Relaxed point defects in Hf3ZrO8 (P1)

Each is one defect in a periodic cell, named by the atoms that it adds and removes. Nearby atoms may have rearranged, and its site needn't be the most stable one. Unless it was free, the lattice is the bulk crystal's, which may come from another functional.

Ti in place of one Zr atom (Hf24O64TiZr7, charge -1, atomic moments summing to 0.9 μB), loosely relaxed in HSE06:
96
Lattice="-0.0023 -0.0165 10.5124 10.0809 -0.0064 5.2557 -0.0294 10.1297 5.2562" pbc="T T T"
O 1.04 0.723 1.725
Hf 0.03 2.489 2.27
O 1.664 3.276 3.178
O 4.066 1.267 3.677
O 1.683 0.734 4.38
O 6.732 0.729 4.388
O 1.665 5.813 4.391
Hf 2.687 2.498 4.874
Hf 5.024 0.001 5.221
Hf -0.007 5.048 5.25
Hf 5.028 5.063 5.264
Hf 0.01 10.113 5.28
O 1.03 3.272 5.804
O 6.074 3.288 5.81
O 0.982 8.309 5.795
O 3.691 1.277 6.275
O 8.749 1.258 6.267
O 3.672 6.35 6.278
O 3.705 3.803 6.505
O 0.995 0.731 6.994
O 6.039 0.743 6.985
O 0.975 5.789 7.009
O 6.018 5.817 7.003
Hf 0.004 2.516 7.528
Hf 5.035 2.522 7.529
Hf -0.012 7.589 7.542
Hf 4.982 7.634 7.531
Zr 2.684 -0.007 7.864
Zr 7.7 5.05 7.872
Zr 2.667 5.052 7.876
Ti 2.624 10.081 7.931
O 1.676 3.238 8.427
O 6.708 3.239 8.432
O 6.688 8.315 8.435
O 1.628 8.298 8.452
O 4.043 1.267 8.893
O 9.086 1.253 8.903
O 4.027 6.334 8.912
O 9.068 6.326 8.906
O 4.044 3.79 9.146
O 4.016 8.86 9.125
O 9.077 3.78 9.152
O 1.685 0.721 9.626
O 6.709 0.73 9.633
O 1.659 5.789 9.643
O 6.702 5.793 9.64
Hf 2.659 7.602 10.139
Hf 2.695 2.51 10.173
Hf 7.718 2.513 10.166
Hf 7.709 7.586 10.162
Hf 5.019 -0.009 10.527
Hf -0.014 5.042 10.517
Hf 5.027 5.053 10.517
Hf -0.011 10.111 10.49
O 1.026 3.267 11.058
O 6.072 3.29 11.071
O 1.003 8.337 11.076
O 6.045 8.341 11.06
O 3.741 1.312 11.491
O 8.744 1.256 11.514
O 3.674 6.344 11.531
O 8.713 6.318 11.52
O 3.675 8.866 11.741
O 3.691 3.806 11.765
O 8.741 3.778 11.766
O 8.715 8.847 11.766
O 6.056 0.73 12.253
O 0.979 5.801 12.258
O 6.018 5.808 12.26
Hf 5.01 2.49 12.795
Hf -0.021 7.584 12.796
Hf 5.014 7.596 12.779
Zr 7.7 5.04 13.127
Zr 2.668 5.065 13.139
Zr 7.683 10.114 13.128
O 6.713 3.224 13.69
O 1.66 8.303 13.689
O 6.691 8.299 13.69
O 9.091 1.256 14.162
O 4.034 6.335 14.178
O 9.064 6.318 14.169
O 4.042 3.786 14.393
O 9.084 3.779 14.401
O 9.052 8.844 14.406
O 4.034 8.859 14.379
O 6.7 5.782 14.897
Hf 7.729 2.502 15.416
Hf 2.677 7.605 15.433
Hf 7.698 7.576 15.424
O 6.034 8.332 16.323
O 8.713 6.315 16.783
O 8.747 3.764 17.024
O 8.714 8.839 17.017
O 3.647 8.877 16.994
Zr 7.699 10.107 18.389
O 9.069 8.837 19.654

Ti in place of one Zr atom (Hf24O64TiZr7, charge -2, atomic moments summing to 1.7 μB), loosely relaxed in HSE06:
96
Lattice="-0.0023 -0.0165 10.5124 10.0809 -0.0064 5.2557 -0.0294 10.1297 5.2562" pbc="T T T"
Hf 0.031 0.003 0.038
O 0.945 0.776 1.692
Hf 0.032 2.476 2.268
O 1.644 3.313 3.183
O 4.136 1.305 3.756
O 6.744 0.707 4.39
O 1.605 0.823 4.408
O 1.666 5.82 4.398
Hf 2.669 2.497 4.865
Hf 0.014 -0.003 5.232
Hf 5.008 0.004 5.212
Hf -0.005 5.05 5.252
Hf 5.026 5.058 5.263
O 1.029 3.295 5.826
O 6.06 3.274 5.805
O 0.99 8.319 5.798
O 3.657 1.274 6.294
O 8.684 1.266 6.268
O 3.668 6.328 6.277
O 3.707 3.798 6.511
O 0.971 0.726 7.02
O 6.012 0.733 6.989
O 0.966 5.785 7.015
O 6.019 5.8 7.002
Hf 0 2.519 7.533
Hf 5.023 2.516 7.533
Hf -0.004 7.594 7.538
Hf 4.988 7.625 7.528
Zr 2.677 -0.002 7.859
Zr 7.703 -0.012 7.861
Zr 2.658 5.044 7.878
Zr 7.703 5.051 7.877
Ti 2.664 10.078 7.917
O 1.675 3.226 8.431
O 6.697 3.24 8.429
O 6.718 8.292 8.417
O 1.635 8.217 8.467
O 4.037 1.264 8.896
O 9.048 1.266 8.898
O 4.03 6.304 8.905
O 9.075 6.329 8.905
O 4.108 8.793 9.122
O 4.039 3.776 9.156
O 9.053 3.793 9.174
O 1.693 0.714 9.632
O 6.7 0.726 9.63
O 6.7 5.793 9.646
O 1.672 5.759 9.66
Hf 2.668 7.602 10.122
Hf 2.691 2.504 10.186
Hf 7.707 2.514 10.167
Hf 7.714 7.592 10.157
Hf -0.01 5.043 10.52
Hf 5.024 5.049 10.517
O 1.022 3.28 11.056
O 6.068 3.291 11.072
O 6.062 8.337 11.067
O 1.012 8.353 11.075
O 3.769 1.32 11.48
O 8.734 1.264 11.518
O 3.681 6.345 11.53
O 8.709 6.319 11.519
O 3.672 8.869 11.721
O 3.682 3.806 11.771
O 8.734 3.781 11.776
O 8.715 8.853 11.758
O 6.056 0.723 12.26
O 0.975 5.812 12.26
O 6.014 5.802 12.265
Hf 5 2.484 12.803
Hf -0.015 7.598 12.794
Hf 5.017 7.604 12.768
Zr 7.698 5.044 13.128
Zr 2.666 5.078 13.142
O 6.705 3.223 13.686
O 1.67 8.299 13.685
O 6.701 8.288 13.685
O 9.09 1.263 14.171
O 4.04 6.347 14.18
O 9.07 6.319 14.169
O 4.049 8.865 14.345
O 4.029 3.806 14.387
O 9.08 3.782 14.403
O 9.062 8.852 14.396
O 6.706 5.776 14.904
Hf 7.716 2.501 15.413
Hf 2.692 7.616 15.432
Hf 7.71 7.581 15.42
Hf 4.99 10.108 15.781
O 6.066 8.33 16.324
O 8.715 6.321 16.785
O 3.687 8.821 16.925
O 8.739 3.769 17.024
O 8.717 8.84 17.012
Zr 7.7 10.1 18.392
O 9.078 8.837 19.646

Ti in place of one Zr atom (Hf24O64TiZr7, charge +1, atomic moments summing to 0.8 μB), loosely relaxed in HSE06:
96
Lattice="-0.0023 -0.0165 10.5124 10.0809 -0.0064 5.2557 -0.0294 10.1297 5.2562" pbc="T T T"
O 1.207 0.723 1.946
Hf 0.006 2.553 2.303
O 1.669 3.276 3.207
O 3.95 1.226 3.58
O 1.637 0.708 4.317
O 6.708 0.752 4.39
O 1.662 5.811 4.372
Hf 2.722 2.591 4.899
Hf -0.007 5.058 5.251
O 1.037 3.281 5.807
O 6.078 3.298 5.812
O 0.992 8.335 5.803
O 3.68 1.266 6.21
O 8.84 1.255 6.285
O 3.679 6.366 6.273
O 3.695 3.804 6.486
O 3.64 8.923 6.563
O 1.014 0.744 6.93
O 6.051 0.756 6.986
O 0.992 5.812 6.991
O 6.021 5.819 6.997
Hf -0.001 2.523 7.53
Hf 5.047 2.529 7.522
Hf 0 7.586 7.546
Hf 5.013 7.602 7.544
Zr 2.667 5.059 7.877
Zr 7.702 5.057 7.865
Ti 2.741 10.045 7.861
O 1.664 3.248 8.438
O 6.712 3.238 8.434
O 6.686 8.314 8.447
O 1.697 8.381 8.401
O 9.115 1.248 8.932
O 4.03 1.261 8.871
O 4.026 6.34 8.915
O 9.066 6.331 8.903
O 4.047 3.791 9.133
O 9.091 3.78 9.13
O 4.01 8.877 9.134
O 6.72 0.735 9.636
O 1.639 5.831 9.618
O 6.702 5.789 9.636
O 1.657 0.727 9.667
Hf 2.693 2.517 10.168
Hf 7.715 2.528 10.167
Hf 2.658 7.597 10.153
Hf 7.7 7.568 10.174
Hf 5.043 -0.013 10.504
Hf -0.015 5.041 10.502
Hf 5.023 5.052 10.51
Hf 5.014 10.107 10.503
Hf 10.05 10.066 10.486
O 1.034 3.26 11.09
O 6.067 3.28 11.072
O 6.043 8.348 11.067
O 0.998 8.358 11.053
O 3.724 1.27 11.487
O 8.7 1.258 11.546
O 3.669 6.338 11.521
O 8.726 6.325 11.524
O 3.693 3.789 11.757
O 8.748 3.782 11.75
O 8.727 8.849 11.778
O 3.677 8.863 11.766
O 0.983 5.803 12.243
O 6.024 5.811 12.248
O 6.032 0.718 12.258
Hf 5.023 2.493 12.775
Hf -0.024 7.563 12.783
Hf 5.013 7.578 12.789
Zr 7.699 -0.014 13.146
Zr 7.702 5.034 13.118
Zr 2.67 5.059 13.115
Zr 2.646 10.107 13.131
Zr 7.688 10.11 13.134
O 6.719 3.214 13.69
O 1.632 8.314 13.688
O 6.674 8.319 13.696
O 9.089 1.243 14.16
O 4.025 6.321 14.165
O 9.059 6.315 14.158
O 4.069 3.771 14.388
O 9.086 3.772 14.396
O 4.001 8.848 14.419
O 9.047 8.827 14.403
O 6.693 5.788 14.882
Hf 7.735 2.508 15.42
Hf 2.649 7.571 15.418
Hf 7.677 7.555 15.413
Hf 5.033 5.057 15.77
Hf 9.939 10.072 15.802
O 6.012 8.325 16.323
O 8.715 6.314 16.772
O 8.739 3.77 17.017
O 8.697 8.838 17.024
O 9.056 8.84 19.667
